Relaxed structures from a DFT study of an O vacancy near the interface of amorphous Al2O3 on amorphous In3GaZn2O8

They can include metastable forms and reference structures, such as a clean host or a free molecule. Learned potentials proposed many of the starting structures, and made any amorphous part.

A periodic cell (Al104Ga20In60O315Zn40, charge +1, net moment 1 μB), relaxed in HSE06:
539
Lattice="11 11 0 -11 11 0 0 0 26.1985" pbc="T T T"
O -3.445 9.484 0.233
O 0.33 10.062 0.202
In -2.66 14.525 0.243
O 0.315 21.034 0.211
O 7.514 9.31 0.294
In -2.766 3.497 0.455
O 5.538 6.966 0.6
O -5.43 7.24 0.639
In 2.703 3.949 0.743
In 2.623 14.782 0.665
Zn 6.925 11.11 0.769
Zn -4.126 11.213 0.757
Zn 3.578 11.346 0.761
Zn -7.414 11.413 0.762
Ga -5.224 5.361 1.034
In 3.455 7.533 1.031
O -1.764 5.128 1.149
In -7.471 7.546 1.128
O 1.291 7.717 1.124
In -1.611 9.106 1.083
O 6.01 14.155 1.096
O -5.09 14.406 1.14
In -1.601 19.998 1.083
Ga -4.699 16.341 1.193
O -2.834 16.337 1.159
O 1.379 18.763 1.166
In 0.104 5.989 1.441
O 3.9 16.254 1.417
Zn 0.126 2.432 1.593
Zn 0.196 13.389 1.601
In 0.262 17.069 1.558
O 3.283 9.664 1.724
O -1.662 13.528 1.694
O -1.754 2.256 1.756
O -7.686 9.716 1.756
Zn 1.333 9.7 1.944
Zn -9.628 9.768 1.94
O 3.301 13.033 1.901
O -7.672 13.069 1.924
O 1.065 4.005 2.294
O 1.079 15.053 2.294
O -1.523 7.505 2.419
O -5.115 11.139 2.42
O 5.893 11.062 2.428
O -1.343 18.315 2.357
O 8.887 10.396 2.579
O -2.087 10.555 2.56
O -10.087 11.792 2.565
O 0.913 11.797 2.589
In -5.561 13.137 2.699
In 5.427 13.066 2.719
O -4.468 5.65 2.765
Zn -2.523 5.749 2.814
O 3.871 7.201 3.003
Zn -2.554 16.759 3.046
O -4.641 16.769 3.082
O -6.975 7.288 3.189
Ga 10.357 11.084 3.441
Zn 4.201 16.094 3.415
Ga -0.621 11.075 3.526
Ga 2.411 12.541 3.502
Ga -8.602 12.582 3.494
Zn -2.053 13.702 3.546
Zn -2.057 2.707 3.586
O 0.584 6.473 3.642
O 0.285 9.427 3.648
In 4.26 9.406 3.57
In -6.716 9.511 3.608
O 0.277 20.432 3.638
Zn 4.488 5.213 3.654
O 0.705 17.514 3.7
O 7.212 12.935 3.936
O -3.754 12.952 3.934
Ga -0.776 7.718 4.118
O -6.143 14.403 4.133
O 4.739 14.386 4.108
O -1.481 15.481 4.116
Ga -0.686 18.745 4.129
O -1.464 4.472 4.187
O -4.84 8.99 4.214
In -3.708 10.744 4.157
In 7.281 10.699 4.186
Zn 2.374 7.012 4.261
O 6.109 8.961 4.291
O 3.522 11.297 4.297
O -7.485 11.359 4.336
In 0.758 4.433 4.355
In 0.725 15.435 4.362
Zn 2.47 18.086 4.379
O -0.955 1.41 4.613
In -4.649 6.951 4.555
O -0.919 12.461 4.637
O 2.9 5.232 4.776
In 6.517 7.01 4.841
O 2.777 16.232 4.85
O 1.764 2.577 4.897
O 1.791 13.575 4.899
O -2.374 18.167 4.899
O -2.494 7.091 4.978
O 2.97 8.629 5.202
O -8.038 8.739 5.252
Zn 1.227 9.436 5.398
Zn 1.209 20.524 5.401
O -4.281 4.98 5.627
O -2.181 10.161 5.601
In 6.257 13.831 5.588
In -4.699 13.883 5.611
O 8.781 10.164 5.663
O -4.063 16.027 5.799
O -0.17 8.065 5.894
O -0.124 19.109 5.924
O 6.326 11.522 5.997
O -4.662 11.557 6.003
In -2.225 4.964 6.056
Zn 4.309 11.507 6.057
Zn -6.689 11.646 6.084
In -1.959 15.841 6.179
O -5.852 6.982 6.277
In 3.049 14.909 6.336
O 0.802 4.853 6.432
O 5.14 6.905 6.374
O 0.231 15.844 6.352
Zn 1.148 1.609 6.52
In 2.866 4.077 6.49
In -1.826 12.021 6.507
In 9.19 12.05 6.503
Zn 1.152 12.577 6.527
O 4.47 13.403 6.615
O -6.542 13.55 6.621
O -2.945 2.955 6.729
In -2.099 8.377 6.825
O -2.89 13.908 6.766
O 1.132 10.642 6.859
O -9.948 10.683 6.89
In -2.044 19.418 6.892
Zn 0.448 6.577 7.066
In -7.095 8.317 7.143
Zn 0.414 17.588 7.092
In 3.876 8.266 7.156
Zn -5.206 5.478 7.296
O -0.44 2.253 7.375
Zn -5.176 16.395 7.381
O -0.414 13.108 7.457
O -1.582 6.261 7.556
O -6.676 10.345 7.616
O 4.321 10.289 7.609
O -1.632 17.379 7.635
O 2.117 13.758 7.808
O 2.127 2.651 7.883
O 1.823 7.805 7.878
O -3.806 8.707 7.931
O 7.189 8.717 7.948
O 1.815 18.782 7.873
In -4.538 10.744 7.986
In 6.467 10.748 7.988
O 4.133 15.714 8.105
O 4.101 4.752 8.188
Ga 0.933 9.479 8.243
Ga 0.937 20.476 8.24
O -2.613 11.527 8.422
O 8.39 11.569 8.412
O -0.809 9.047 8.742
In -6.961 13.5 8.719
In 4.017 13.502 8.719
In 7.772 13.772 8.841
O -0.809 20.086 8.775
O -4.181 4.837 8.873
O -5.028 12.686 8.938
O 5.967 12.703 8.928
In -3.223 13.754 8.874
O -4.189 15.775 8.973
In 0.357 2.98 9.121
In 0.361 13.979 9.137
Zn -2.348 5.561 9.236
O -6.599 8.036 9.219
O 4.378 8.044 9.26
Zn -2.381 16.577 9.264
O -1.59 3.809 9.742
O -1.568 14.824 9.72
Zn 2.266 7.521 9.843
In -4.433 8.115 9.834
O -9.139 9.635 9.833
Zn 2.266 18.526 9.829
In 6.552 8.139 9.858
O 1.827 9.648 9.852
In -6.99 10.088 9.884
In 3.984 10.093 9.877
O 3.31 12.042 10.015
In 4.784 5.204 10.128
O 6.111 10.174 10.149
O -7.64 12.038 10.061
In 4.797 16.21 10.056
O -0.086 1.22 10.224
O -4.863 10.141 10.153
In 9.233 11.1 10.246
Ga -0.857 8.043 10.337
In -1.778 11.096 10.257
O -0.115 12.253 10.303
Ga -0.865 19.045 10.348
O 1.769 3.766 10.421
O -2.497 7.166 10.371
O 1.795 14.761 10.404
O -2.513 18.188 10.399
O 0.515 6.907 10.636
O 0.515 17.912 10.635
Zn -9.429 11.426 10.659
Zn 1.545 11.429 10.685
O -6.4 14.249 10.738
O 4.605 14.261 10.711
Zn -5.073 12.646 10.948
Zn 5.946 12.64 10.937
O -3.05 12.689 10.914
O 7.955 12.681 10.915
O 3.197 17.328 11.048
O 3.184 6.335 11.091
O -5.005 6.512 11.124
O 5.991 6.528 11.152
O -1.185 9.499 11.513
O -1.18 20.508 11.518
Ga -8.047 13.802 11.575
Ga 2.973 13.816 11.58
In 1.402 16.334 11.849
In -1.843 3.002 11.922
In 1.389 5.326 11.867
In -1.817 13.992 11.909
O -7.267 9.526 12.025
O 3.715 9.554 12.031
Zn -3.167 6.433 12.151
Zn -3.166 17.426 12.16
In -6.526 7.475 12.301
In 4.47 7.508 12.307
O -8.933 12.343 12.308
O 2.091 12.355 12.315
O -0.169 15 12.431
O -0.199 4.009 12.455
O -3.084 4.575 12.642
O -3.077 15.56 12.616
O -4.784 8.527 12.746
O 6.21 8.573 12.73
O -5.652 12.202 12.714
O 5.331 12.24 12.706
Zn -5.485 10.318 12.843
Zn 5.492 10.354 12.841
O 2.904 15.15 12.843
O 2.887 4.129 12.851
O -0.997 1.403 13.293
Ga -1.096 8.969 13.31
O -0.984 12.409 13.299
Ga -1.093 19.974 13.309
O -2.318 7.588 13.505
O -2.326 18.597 13.507
Ga 0.82 1.448 13.607
Ga 0.834 12.459 13.607
O 0.607 8.394 13.745
In -8.545 9.45 13.66
In 2.445 9.455 13.671
O 0.611 19.395 13.734
O 0.866 5.681 14.016
O 3.39 7.54 14.017
O 0.871 16.689 13.995
O 3.395 18.528 14.013
Al -0.062 4.229 14.18
Ga -5.097 13.04 14.219
Ga 5.895 13.052 14.226
Al -0.05 15.234 14.155
Al -3.5 4.231 14.319
O -5.329 14.881 14.258
O 5.668 14.893 14.28
Al -3.493 15.221 14.296
Zn 3.836 4.467 14.387
Zn 3.833 15.479 14.396
O -3.289 13.421 14.453
O 7.705 13.428 14.456
In -3.883 8.497 14.618
In 7.113 8.528 14.602
O -9.66 10.961 14.563
O 1.34 10.972 14.572
O 0.92 2.887 14.744
O -4.642 10.448 14.701
O 6.348 10.478 14.695
O 0.936 13.902 14.738
O -1.59 9.94 14.828
O 9.412 9.945 14.825
Al 0.736 18.101 14.946
Al 0.73 7.099 14.957
O -1.565 15.504 15.023
O -1.567 4.494 15.079
In -1.859 12.088 15.214
In 9.133 12.088 15.213
O -3.73 5.709 15.39
O -3.733 16.704 15.36
O -7.948 9.385 15.726
O 3.047 9.389 15.735
O 4.038 5.776 15.911
O -0.811 7.266 15.869
Al -7.376 7.636 15.861
Al 3.622 7.637 15.86
O 5.608 7.69 15.947
O -5.743 12.575 15.94
O 5.245 12.585 15.948
O 4.037 16.778 15.923
Al -2.038 16.976 15.941
O -0.809 18.267 15.852
Al -2.041 5.979 15.985
O -5.392 7.684 15.966
O 1.905 6.882 16.221
O 1.905 17.884 16.215
O 3.006 3.532 16.279
Al -1.248 8.974 16.313
Al -9.187 10.532 16.266
Al 1.812 10.541 16.275
Al -4.849 11.066 16.311
Al 6.142 11.078 16.314
O 3.006 14.538 16.29
Al -1.244 19.972 16.305
Al -5.25 5.864 16.42
Al 5.756 5.867 16.396
Al 1.212 2.647 16.505
Al 1.22 13.657 16.499
O -2.933 8.475 16.636
O 8.066 8.491 16.616
O -0.628 2.071 16.685
Al 2.368 5.196 16.699
O -0.617 13.08 16.676
Al 2.368 16.204 16.707
O -3.166 11.412 16.796
O 7.824 11.42 16.795
O 0.273 9.738 16.936
O -8.957 12.15 16.88
O 2.048 12.16 16.888
O 0.277 20.73 16.933
O 0.639 4.322 17.036
Al -6.46 13.88 16.951
Al 4.533 13.881 16.973
O 0.645 15.326 17.043
O -5.269 15.195 17.224
O 5.722 15.195 17.245
Al -1.236 3.594 17.384
O -5.51 9.855 17.409
O 5.484 9.856 17.4
Al -1.221 14.596 17.392
Al -4.477 8.283 17.508
Al 6.526 8.288 17.485
O -2.108 16.177 17.519
O -2.119 5.181 17.565
O -2.96 13.904 17.819
O 8.03 13.907 17.829
O -7.165 7.767 17.872
O 3.829 7.76 17.861
O -4.395 6.42 17.985
O -4.378 17.427 17.953
Al -3.748 4.475 18.129
Al -3.73 15.479 18.093
O -8.424 10.275 18.218
O 2.573 10.278 18.22
Al -6.93 9.42 18.346
Al 4.063 9.415 18.33
Al -3.089 12.252 18.343
Al 7.905 12.252 18.346
O -6.807 13.046 18.442
O 2.524 5.312 18.451
O 4.195 13.054 18.471
O 2.534 16.323 18.456
Al 0.814 9.641 18.671
Al -8.467 12.15 18.706
Al 2.534 12.156 18.716
Al 0.818 20.638 18.671
O 1.415 2.586 18.805
O 1.42 13.595 18.82
Al 2.673 6.976 18.939
Al 2.69 17.982 18.957
Al 1.075 4.386 19.074
Al 1.096 15.392 19.085
O -0.809 3.512 19.178
O 1.3 8.023 19.158
O 6.811 8.57 19.237
O -4.539 11.631 19.162
O 6.455 11.64 19.164
O -0.81 14.514 19.183
O 1.31 19.021 19.159
O -4.205 8.562 19.263
O -0.87 9.118 19.271
O -0.866 20.111 19.267
O 0.017 5.778 19.442
O -1.685 11.916 19.372
O 9.313 11.905 19.363
Al -0.129 1.868 19.532
Al -0.123 12.879 19.545
O 0.028 16.772 19.462
O -10.235 11.221 19.564
O 0.767 11.23 19.558
Al -3.813 6.831 19.709
Al -3.794 17.841 19.675
O -3.507 15.776 19.846
O -3.528 4.766 19.885
Al -1.587 5.063 19.945
Al -0.363 7.462 19.904
Al -5.941 12.57 19.944
Al -0.351 18.462 19.906
O -2.1 6.833 20.038
Al 5.063 12.579 19.984
Al -1.575 16.057 19.969
O -2.088 17.828 20.046
O -6.489 9.407 20.141
O 4.506 9.388 20.123
Al -4.642 10.032 20.289
Al 6.352 10.027 20.27
Al -1.54 10.383 20.258
Al 9.455 10.373 20.254
O -7.65 11.91 20.388
O 3.326 11.911 20.407
O 3.39 6.806 20.538
O 3.419 17.812 20.552
O 5.893 6.427 20.818
O 1.791 4.336 20.902
O -5.088 6.421 20.899
O -5.106 13.89 20.91
O 1.84 15.345 20.903
O 5.892 13.857 21.007
O -3.048 10.242 21.069
O 7.942 10.233 21.057
O 0.406 1.918 21.273
Al -6.198 7.807 21.292
Al 4.794 7.795 21.261
O 0.437 12.928 21.283
Al -4.878 15.685 21.253
Al 6.122 15.661 21.344
Al 0.94 11.211 21.447
O -5.43 11.424 21.395
O 5.54 11.391 21.377
O 2.059 9.845 21.548
Al -7.235 10.52 21.477
Al 3.776 10.507 21.465
Al -10.089 11.206 21.467
O -1.19 4.654 21.625
Al 2.909 5.515 21.626
O 0.126 7.449 21.617
O -8.947 9.857 21.55
O -1.147 15.612 21.637
O 0.142 18.461 21.612
O -0.604 10.433 21.726
O 10.374 10.411 21.736
Al 2.933 16.533 21.656
O -4.867 8.83 21.963
O 6.127 8.805 21.955
Al 1.318 3.122 22.086
Al 1.382 14.12 22.08
O 4.33 4.591 22.183
Al -4.544 12.788 22.249
O 4.339 15.604 22.246
Al 6.495 12.675 22.336
Al 1.674 8.163 22.371
Al 1.675 19.187 22.387
Al 0.076 5.772 22.512
Al 0.108 16.785 22.503
O -7.399 8.304 22.581
O 3.59 8.268 22.562
Al -3.468 9.573 22.641
Al 7.515 9.588 22.637
O 8.148 13.308 22.726
O -3.811 15.878 22.713
O 1.853 6.312 22.798
O -2.884 13.289 22.765
O 1.873 17.348 22.802
O -3.849 4.875 22.86
Al -2.192 4.155 23.004
O -8.298 13.436 23.007
O 2.758 13.399 23.004
Al -2.193 15.107 22.982
O 0.584 4.061 23.339
O -7.06 10.949 23.278
O 3.957 10.888 23.288
O 0.71 15.094 23.343
O -2.038 8.908 23.431
Al -0.565 9.997 23.408
O -10.031 11.428 23.424
O 0.984 11.417 23.433
Al -0.6 21 23.428
Al -6.914 14.422 23.495
Al 4.126 14.396 23.522
O -2.078 19.909 23.481
O -3.966 11.047 23.624
O 6.951 11.053 23.551
O -5.499 13.35 23.648
O -1.25 5.903 23.737
O 5.568 13.39 23.715
O -1.192 16.937 23.709
O 0.714 8.803 23.85
Al 2.628 11.839 23.861
Al -8.402 11.875 23.869
O 0.702 19.82 23.864
O 4.987 6.422 24.059
O -6.029 6.481 24.134
Al -6.898 7.948 24.214
Al 4.092 7.861 24.174
Al -2.64 12.272 24.23
Al -4.49 16.683 24.154
Al -4.483 5.797 24.252
Al 5.372 10.725 24.342
Al -5.643 10.878 24.343
Al 8.587 12.581 24.294
Al -1.799 7.402 24.39
Al -1.793 18.381 24.398
O -1.68 3.38 24.633
O -1.203 11.293 24.557
O 9.795 11.312 24.567
O -1.602 14.498 24.613
O -3.497 7.18 24.8
O -5.678 9.166 24.825
O -3.483 18.025 24.809
O 5.32 9.028 24.862
Al 0.117 14.834 24.943
Al 0.078 3.798 24.982
O 2.764 8.015 25.314
Al 0.511 11.586 25.328
O 3.993 14.368 25.312
O -7.036 14.454 25.277
O -4.396 15.373 25.296
Al 0.497 0.566 25.354
O 2.786 19.055 25.358
O -8.688 11.565 25.537
O 2.332 11.566 25.532
Al -5.315 13.742 25.545
O -4.364 4.715 25.643
Al 0.949 8.397 25.61
Al 5.668 13.498 25.59
Al 0.993 19.406 25.621
O -3.536 12.761 25.69
O 7.461 12.755 25.663
O 0.396 2.272 25.841
O -0.803 7.784 25.782
Al 6.493 8.075 25.8
Al -4.495 8.261 25.791
O 5.18 11.695 25.827
O -5.835 11.85 25.828
O 0.496 13.315 25.829
O -0.762 18.724 25.796
O 0.981 4.92 25.993
O 0.902 15.953 26.065
